Relaxed structures from a DFT study of Ti(OMe)4 adsorbed on bare Si(100), with buckled dimers (p(2×2))

They can include metastable forms and reference structures, such as a clean host or a free molecule. Learned potentials proposed many of the starting structures, and made any amorphous part.

A slab (C4H28O4Si56Ti), relaxed in r2SCAN+rVV10 with the first 32 atoms held:
93
Lattice="10.8715 0 0 0 10.8715 0 0 0 33" pbc="T T F"
H 0.814 0.797 5.007
H 6.227 0.815 5
H 1.92 1.904 5.007
H 7.338 1.927 5
H 3.515 3.532 5.007
H 8.969 3.509 5
H 4.622 4.638 5.007
H 10.08 4.62 5
H 6.25 6.233 5.007
H 0.791 6.251 5
H 7.356 7.339 5.007
H 1.903 7.362 5
H 3.533 8.945 5
H 8.951 8.968 5.007
H 4.644 10.056 5
H 10.057 10.074 5.007
Si 0 0 5.929
Si 5.436 0 5.929
Si 2.718 2.718 5.929
Si 8.154 2.718 5.929
Si 0 5.436 5.929
Si 5.436 5.436 5.929
Si 2.718 8.154 5.929
Si 8.154 8.154 5.929
Si 4.077 1.359 7.287
Si 9.513 1.359 7.287
Si 1.359 4.077 7.287
Si 6.795 4.077 7.287
Si 4.077 6.795 7.287
Si 9.513 6.795 7.287
Si 1.359 9.513 7.287
Si 6.795 9.513 7.287
Si 8.141 0.03 8.64
Si 5.478 2.695 8.648
Si 10.829 2.744 8.649
Si 2.724 5.444 8.649
Si 8.167 5.404 8.64
Si 0.059 8.111 8.635
Si 5.379 8.197 8.637
Si 2.71 10.865 8.65
Si 1.32 1.363 9.946
Si 4.113 4.075 9.943
Si 6.756 6.79 9.87
Si 9.556 9.517 9.868
Si 6.819 1.375 10.096
Si 9.488 4.062 10.101
Si 1.397 6.772 10.09
Si 4.037 9.535 10.09
Si 8.163 8.147 11.086
Si 2.718 2.719 11.235
Si 5.467 5.445 11.29
Si 10.837 10.865 11.294
Si 5.42 0.03 11.447
Si 0.015 5.411 11.453
Si 2.713 8.157 11.53
Si 8.153 2.714 11.572
Si 6.876 9.418 12.54
Si 9.452 6.901 12.568
Si 4.057 1.49 12.755
Si 1.373 3.944 12.756
Si 6.672 4.119 12.839
Si 4.24 6.829 12.812
Si 1.179 9.474 12.814
Si 9.626 1.308 12.85
Si 1.997 0.669 13.519
Si 3.432 4.758 13.522
Si 7.61 6.098 13.769
Si 8.7 10.191 13.79
Si 6.013 7.83 14.03
Si 10.316 8.471 14.089
Si 0.465 2.276 14.201
Si 4.968 3.157 14.201
H 6.124 10.856 15.277
H 10.114 5.56 15.506
O 8.122 6.176 15.471
O 8.074 10.133 15.46
H 7.387 1.212 15.56
H 8.894 4.257 15.575
C 7.045 0.21 15.822
C 9.147 5.261 15.919
Ti 8.017 8.159 16.11
H 0.479 7.763 16.811
H 6.876 0.139 16.894
H 4.835 9.207 16.902
H 9.176 5.287 17.006
H 4.8 7.467 17.234
O 6.661 8.322 17.244
O 9.365 8.003 17.258
C 5.285 8.409 17.5
C 10.685 7.814 17.68
H 10.762 6.889 18.259
H 0.111 8.652 18.316
H 5.13 8.614 18.563

A slab (C4H28O4Si56Ti), relaxed in r2SCAN+rVV10 with the first 32 atoms held:
93
Lattice="10.8715 0 0 0 10.8715 0 0 0 33" pbc="T T F"
H 0.814 0.797 5.007
H 6.227 0.815 5
H 1.92 1.904 5.007
H 7.338 1.927 5
H 3.515 3.532 5.007
H 8.969 3.509 5
H 4.622 4.638 5.007
H 10.08 4.62 5
H 6.25 6.233 5.007
H 0.791 6.251 5
H 7.356 7.339 5.007
H 1.903 7.362 5
H 3.533 8.945 5
H 8.951 8.968 5.007
H 4.644 10.056 5
H 10.057 10.074 5.007
Si 0 0 5.929
Si 5.436 0 5.929
Si 2.718 2.718 5.929
Si 8.154 2.718 5.929
Si 0 5.436 5.929
Si 5.436 5.436 5.929
Si 2.718 8.154 5.929
Si 8.154 8.154 5.929
Si 4.077 1.359 7.287
Si 9.513 1.359 7.287
Si 1.359 4.077 7.287
Si 6.795 4.077 7.287
Si 4.077 6.795 7.287
Si 9.513 6.795 7.287
Si 1.359 9.513 7.287
Si 6.795 9.513 7.287
Si 5.479 2.66 8.635
Si 10.846 2.761 8.649
Si 2.688 5.449 8.64
Si 8.185 5.423 8.64
Si 0.023 8.113 8.648
Si 5.393 8.212 8.637
Si 8.146 10.866 8.649
Si 2.724 0.009 8.65
Si 1.356 1.399 9.946
Si 4.072 4.034 9.869
Si 6.801 6.836 9.869
Si 9.515 9.477 9.944
Si 6.817 1.322 10.091
Si 9.528 4.102 10.101
Si 1.342 6.771 10.096
Si 4.055 9.554 10.09
Si 5.441 5.43 11.083
Si -0.001 0.001 11.235
Si 2.725 2.753 11.296
Si 8.145 8.124 11.292
Si 2.688 8.172 11.446
Si 5.433 0.006 11.531
Si 8.179 2.704 11.452
Si 0.002 5.438 11.572
Si 4.172 6.718 12.539
Si 6.69 4.143 12.562
Si 9.645 1.345 12.755
Si 4.116 1.539 12.818
Si 1.407 3.964 12.85
Si 9.47 6.918 12.841
Si 6.759 9.349 12.813
Si 1.228 9.534 12.755
Si 2.048 0.722 13.521
Si 8.829 10.158 13.522
Si 3.394 4.893 13.785
Si 7.489 5.983 13.772
Si 5.757 7.579 14.034
Si 5.117 3.284 14.08
Si 0.441 2.254 14.201
Si 10.433 8.623 14.201
H 2.757 7.466 15.292
H 8.088 3.481 15.417
O 3.458 5.508 15.461
O 7.411 5.452 15.472
H 9.344 4.731 15.633
H 1.514 6.214 15.562
C 2.52 6.543 15.829
C 8.332 4.428 15.906
Ti 5.432 5.541 16.114
H 2.59 6.703 16.903
H 8.249 4.328 16.986
H 4.379 8.728 16.963
H 6.467 2.354 17.12
O 5.288 6.904 17.241
H 6.137 8.768 17.175
H 4.707 2.33 17.31
O 5.556 4.191 17.263
C 5.216 8.28 17.505
C 5.624 2.839 17.62
H 5.083 8.432 18.579
H 5.742 2.757 18.704

A slab (C4H28O4Si56Ti), relaxed in r2SCAN+rVV10 with the first 32 atoms held:
93
Lattice="10.8715 0 0 0 10.8715 0 0 0 33" pbc="T T F"
H 0.814 0.797 5.007
H 6.227 0.815 5
H 1.92 1.904 5.007
H 7.338 1.927 5
H 3.515 3.532 5.007
H 8.969 3.509 5
H 4.622 4.638 5.007
H 10.08 4.62 5
H 6.25 6.233 5.007
H 0.791 6.251 5
H 7.356 7.339 5.007
H 1.903 7.362 5
H 3.533 8.945 5
H 8.951 8.968 5.007
H 4.644 10.056 5
H 10.057 10.074 5.007
Si 0 0 5.929
Si 5.436 0 5.929
Si 2.718 2.718 5.929
Si 8.154 2.718 5.929
Si 0 5.436 5.929
Si 5.436 5.436 5.929
Si 2.718 8.154 5.929
Si 8.154 8.154 5.929
Si 4.077 1.359 7.287
Si 9.513 1.359 7.287
Si 1.359 4.077 7.287
Si 6.795 4.077 7.287
Si 4.077 6.795 7.287
Si 9.513 6.795 7.287
Si 1.359 9.513 7.287
Si 6.795 9.513 7.287
Si 2.727 0.002 8.647
Si 8.144 0.003 8.647
Si 5.476 2.672 8.637
Si 10.845 2.758 8.647
Si 8.184 5.417 8.643
Si 2.69 5.451 8.642
Si 0.019 8.118 8.648
Si 5.401 8.196 8.638
Si 1.354 1.39 9.938
Si 4.079 4.049 9.882
Si 6.792 6.811 9.886
Si 9.505 9.483 9.942
Si 6.821 1.339 10.086
Si 9.524 4.092 10.102
Si 1.34 6.773 10.092
Si 4.063 9.543 10.079
Si 5.453 5.409 11.147
Si 10.87 10.869 11.241
Si 2.724 2.748 11.272
Si 8.152 8.104 11.279
Si 2.691 8.176 11.441
Si 5.445 0.003 11.499
Si 8.181 2.701 11.478
Si 10.87 5.433 11.556
Si 6.738 4.157 12.638
Si 4.138 6.716 12.575
Si 9.669 1.359 12.777
Si 4.09 1.488 12.778
Si 1.413 3.962 12.814
Si 9.44 6.88 12.819
Si 6.82 9.411 12.788
Si 1.221 9.511 12.757
Si 2.025 0.699 13.511
Si 8.907 10.155 13.513
Si 3.344 4.896 13.814
Si 5.997 7.436 13.806
Si 5.054 3.247 14.011
Si 7.684 5.812 14.018
Si 0.466 2.271 14.206
Si 10.445 8.561 14.19
H 3.606 8.116 15.372
H 7.729 2.275 15.538
O 3.441 5.309 15.465
O 5.548 7.355 15.458
H 8.879 3.618 15.757
Ti 5.763 5.07 15.891
H 1.851 6.588 15.901
C 4.509 8.187 15.987
H 4.852 9.224 16.002
C 8.054 3.069 16.223
H 1.607 4.873 16.323
C 2.335 5.687 16.291
O 6.99 3.936 16.487
H 4.294 7.847 16.998
H 8.405 2.616 17.154
H 2.724 5.876 17.29
O 5.175 5.521 17.551
C 5.801 5.436 18.805
H 6.45 4.556 18.851
H 6.404 6.328 18.998
H 5.035 5.358 19.582

The free adsorbate (C4H12O4Ti), relaxed in r2SCAN+rVV10:
21
C4H12O4Ti
Ti 0 0 0.002
C -0.257 2.665 -1.423
O 0.288 1.426 -1.064
H -1.097 2.933 -0.774
H 0.507 3.444 -1.343
H -0.61 2.635 -2.458
C 0.364 -2.762 -1.197
O -0.204 -1.501 -0.976
H -0.406 -3.535 -1.122
H 1.147 -2.978 -0.463
H 0.801 -2.807 -2.199
C 2.662 0.364 1.409
O 1.421 -0.206 1.093
H 3.44 -0.405 1.386
H 2.632 0.796 2.414
H 2.929 1.151 0.696
C -2.769 -0.267 1.211
O -1.505 0.281 0.956
H -2.823 -0.622 2.245
H -2.979 -1.107 0.54
H -3.54 0.495 1.067
